Relaxed surfaces of YPdPb (F-43m)

Miller indices refer to the conventional cell with roughly a = 6.7 Å. A slab's termination, or an adsorbate's site, needn't be the most stable one. Unless it was free, the lattice is the bulk crystal's, which may come from another functional.

A (110) slab (7 Pb, 7 Pd and 7 Y atoms), relaxed in r2SCAN:
21
Lattice="4.733 0 0 0 6.6935 0 0 0 29.4991" pbc="T T F"
Pb 0 3.333 7.565
Y 0 0.021 7.812
Pd 2.367 1.754 7.777
Y 2.367 3.328 10.032
Pd 0 5.012 9.995
Pb 2.367 6.676 10.044
Pd 2.367 1.662 12.391
Pb 0 3.338 12.383
Y 0 6.681 12.395
Y 2.367 3.341 14.75
Pd 0 5.01 14.75
Pb 2.367 6.687 14.75
Pd 2.367 1.662 17.108
Pb 0 3.338 17.116
Y 0 6.681 17.104
Y 2.367 3.328 19.467
Pd 0 5.012 19.504
Pb 2.367 6.676 19.455
Y 0 0.021 21.687
Pd 2.367 1.754 21.722
Pb 0 3.333 21.934

A (100) slab (10 Pb, 10 Pd and 10 Y atoms), relaxed in r2SCAN:
30
Lattice="6.6935 0 0 0 6.6935 0 0 0 32.0338" pbc="T T F"
Pd 1.673 5.02 7.948
Pb 3.42 0.073 9.23
Pb 6.621 3.274 9.23
Y 3.313 3.38 9.427
Y 0.033 6.66 9.427
Pd 1.673 1.673 10.967
Pd 5.02 5.02 10.966
Y 3.354 0.006 12.664
Pb 3.343 3.349 12.682
Y 6.687 3.341 12.664
Pb 0.003 6.691 12.682
Pd 5.02 1.673 14.342
Pd 1.673 5.02 14.335
Y 0.001 0 16.017
Pb 3.345 0 16.017
Pb 0.002 3.347 16.017
Y 3.346 3.347 16.017
Pd 1.673 1.673 17.699
Pd 5.02 5.02 17.692
Pb 0.003 0.003 19.352
Pb 3.343 3.344 19.352
Y 6.687 3.352 19.37
Y 3.354 6.688 19.37
Pd 5.02 1.673 21.067
Pd 1.673 5.02 21.067
Y 0.033 0.034 22.607
Y 3.313 3.313 22.607
Pb 6.621 3.42 22.803
Pb 3.42 6.62 22.803
Pd 1.673 1.673 24.086

A (111) slab (4 Pb, 4 Pd and 4 Y atoms), relaxed in r2SCAN with the first 6 atoms held:
12
Lattice="4.733 0 0 -2.3665 4.0989 0 0 0 28.8257" pbc="T T F"
Pb 2.367 1.366 11.514
Pd 0 0 12.481
Y 0 2.733 13.447
Pb 0 0 15.379
Pd 0 2.733 16.345
Y 2.367 1.366 17.311
Pb 0 2.733 7.793
Pd 2.367 1.366 8.57
Y 0 0 9.634
Pb 0 2.733 19.291
Pd 2.367 1.366 20.149
Y 0 0 20.939

A (311) slab (8 Pb, 8 Pd and 8 Y atoms), relaxed in r2SCAN with the first 10 atoms held:
24
Lattice="4.733 0 0 -2.3665 7.8488 0 0 0 30.9408" pbc="T T F"
Pb 2.367 6.422 12.191
Y 2.367 0.714 13.2
Pd 0 5.708 13.705
Pb 0 2.854 14.209
Y 2.367 4.995 15.218
Pd 2.367 2.141 15.723
Pb 0 7.135 16.227
Y 0 1.427 17.236
Pd 2.367 6.422 17.741
Pb 2.367 3.568 18.245
Pd 2.367 0.652 7.9
Pb 0 5.782 8.291
Y 0 0.105 9.289
Pd 2.367 5.076 9.587
Pb 2.367 2.289 10.157
Y 0 4.285 11.232
Pd 0 1.464 11.703
Y 0 5.707 19.252
Pd 0 2.855 19.727
Pb 0 0.077 20.278
Y 2.367 2.171 21.277
Pd 0 7.053 21.66
Pb 0 4.06 22.374
Y 2.367 5.938 22.762

A (531) slab (20 Pb, 20 Pd and 20 Y atoms), relaxed in r2SCAN with the first 22 atoms held:
60
Lattice="8.1978 0 0 2.7326 16.1664 0 0 0 26.6141" pbc="T T F"
Pd 1.366 3.926 11.327
Pd 2.733 12.009 11.327
Pb 4.099 4.85 11.61
Pb 5.465 12.933 11.61
Y 1.366 6.697 12.176
Y 2.733 14.781 12.176
Pd 4.099 7.621 12.458
Pd 5.465 15.704 12.458
Pb 5.465 0.462 12.741
Pb 6.832 8.545 12.741
Y 2.733 2.309 13.307
Y 4.099 10.393 13.307
Pd 5.465 3.233 13.59
Pd 6.832 11.316 13.59
Pb 8.198 4.157 13.873
Pb 9.564 12.24 13.873
Y 5.465 6.005 14.438
Y 6.832 14.088 14.438
Pd 8.198 6.928 14.721
Pd 9.564 15.012 14.721
Pb 2.733 7.852 15.004
Pb 4.099 15.935 15.004
Y 8.115 0.07 7.925
Pb 5.446 1.863 8.025
Pd 2.738 0.995 8.126
Pd 4.099 9.17 8.183
Pb 6.704 9.962 8.373
Y 2.752 3.61 8.943
Y 4.023 11.867 8.934
Pd 5.541 4.483 9.15
Pd 6.88 12.613 9.157
Pb 9.552 13.617 9.157
Pb 8.146 5.596 9.394
Y 6.839 15.459 9.929
Y 5.393 7.355 9.989
Pd 8.095 8.305 10.143
Pd 6.781 0.23 10.223
Pb 2.612 9.204 10.51
Pb 1.337 1.141 10.559
Y 6.789 2.966 11.052
Y 8.21 11.149 11.085
Y 8.189 9.572 15.311
Y 6.837 1.537 15.448
Pd 1.333 2.582 15.996
Pd 2.586 10.657 16.083
Pb 4.219 3.531 16.211
Pb 5.417 11.47 16.166
Y 3.04 13.508 16.543
Y 1.569 5.412 16.577
Pd 4.258 6.281 16.862
Pd 5.851 14.222 16.93
Y 8.237 12.243 17.176
Y 3.108 0.822 17.429
Pb 6.985 6.879 17.414
Y 4.365 8.937 17.62
Pb 8.553 15.186 17.627
Pd 7.062 9.809 17.841
Pd 5.701 1.712 17.942
Pb 7.476 3.723 17.85
Pb 9.569 8.804 18.28

A (331) slab (10 Pb, 10 Pd and 10 Y atoms), relaxed in r2SCAN with the first 12 atoms held:
30
Lattice="4.733 0 0 2.3665 10.3154 0 0 0 29.8882" pbc="T T F"
Pb 4.733 4.343 12.257
Pd 2.367 2.715 12.641
Y 4.733 1.086 13.025
Pb 2.367 8.144 13.792
Pd 4.733 6.515 14.176
Y 2.367 4.886 14.56
Pb 2.367 1.629 15.328
Pd 0 0 15.712
Y 4.733 8.687 16.096
Pb 4.733 5.429 16.864
Pd 2.367 3.8 17.247
Y 4.733 2.172 17.631
Pb 4.733 3.081 7.805
Pd 2.367 1.667 8.182
Y 2.367 10.222 8.552
Pb 2.367 6.969 9.176
Pd 4.733 5.417 9.494
Y 2.367 3.791 9.998
Pb 2.367 0.518 10.744
Pd 2.367 9.2 11.107
Y 4.733 7.575 11.489
Pb 2.367 9.234 18.408
Pd 4.733 7.627 18.785
Y 2.367 5.985 19.136
Pb 2.367 2.717 19.983
Pd 4.733 1.161 20.249
Y 4.733 9.801 20.56
Pb 4.733 6.781 21.622
Pd 2.367 5.11 21.729
Y 4.733 3.586 21.885

A (310) slab (10 Pb, 10 Pd and 10 Y atoms), relaxed in r2SCAN with the first 9 atoms held:
30
Lattice="6.6935 0 0 0 10.5834 0 0 0 25.8834" pbc="T T F"
Y 0 2.117 11.883
Pb 3.347 2.117 11.883
Pd 1.673 7.408 11.883
Pd 5.02 0 12.942
Pb 0 5.292 12.942
Y 3.347 5.292 12.942
Pd 1.673 3.175 14
Y 0 8.467 14
Pb 3.347 8.467 14
Pb 4.058 0.543 7.915
Y 0.422 10.313 7.853
Pb 6.331 2.883 8.587
Pd 5.025 8.614 8.823
Y 3.049 3.448 8.931
Pb 3.275 6.496 9.597
Pd 1.729 1.096 9.733
Y 6.667 6.337 9.83
Pd 5.016 4.25 10.791
Pb 0.013 9.528 10.875
Y 3.327 9.52 10.875
Y 3.356 1.06 14.998
Pb 0.045 1.021 15.097
Pd 4.986 6.33 15.083
Y 6.679 4.25 16.042
Pd 1.563 9.427 16.043
Pb 3.331 4.164 16.179
Pd 5.048 2.15 16.964
Y 3.295 7.347 17.021
Pb 6.64 7.461 17.267
Pd 1.635 5.401 18.008

A (221) slab (10 Pb, 10 Pd and 10 Y atoms), relaxed in r2SCAN with the first 10 atoms held:
30
Lattice="4.733 0 0 0 14.1991 0 0 0 26.4558" pbc="T T F"
Pd 0 13.41 11.555
Pb 0 4.733 12.112
Y 2.367 11.833 12.112
Pd 2.367 3.155 12.67
Y 0 1.578 13.228
Pb 2.367 8.677 13.228
Pd 0 7.1 13.786
Y 2.367 5.522 14.344
Pb 0 12.621 14.344
Pd 2.367 11.044 14.901
Pb 0 3.047 7.813
Pd 2.367 1.626 8.343
Y 0 14.148 8.894
Pb 2.367 6.981 9.02
Pd 0 5.488 9.337
Y 2.367 3.867 9.938
Pb 0 10.99 9.855
Pd 2.367 9.481 10.374
Pb 2.367 0.749 11.029
Y 0 7.926 11.064
Y 0 9.503 15.431
Pb 2.367 2.373 15.523
Pd 0 0.841 15.927
Y 2.367 13.409 16.403
Pb 0 6.377 16.607
Pd 2.367 4.84 17.083
Y 0 3.288 17.434
Pb 2.367 10.573 17.845
Pd 0 8.916 18.108
Y 2.367 7.431 18.429
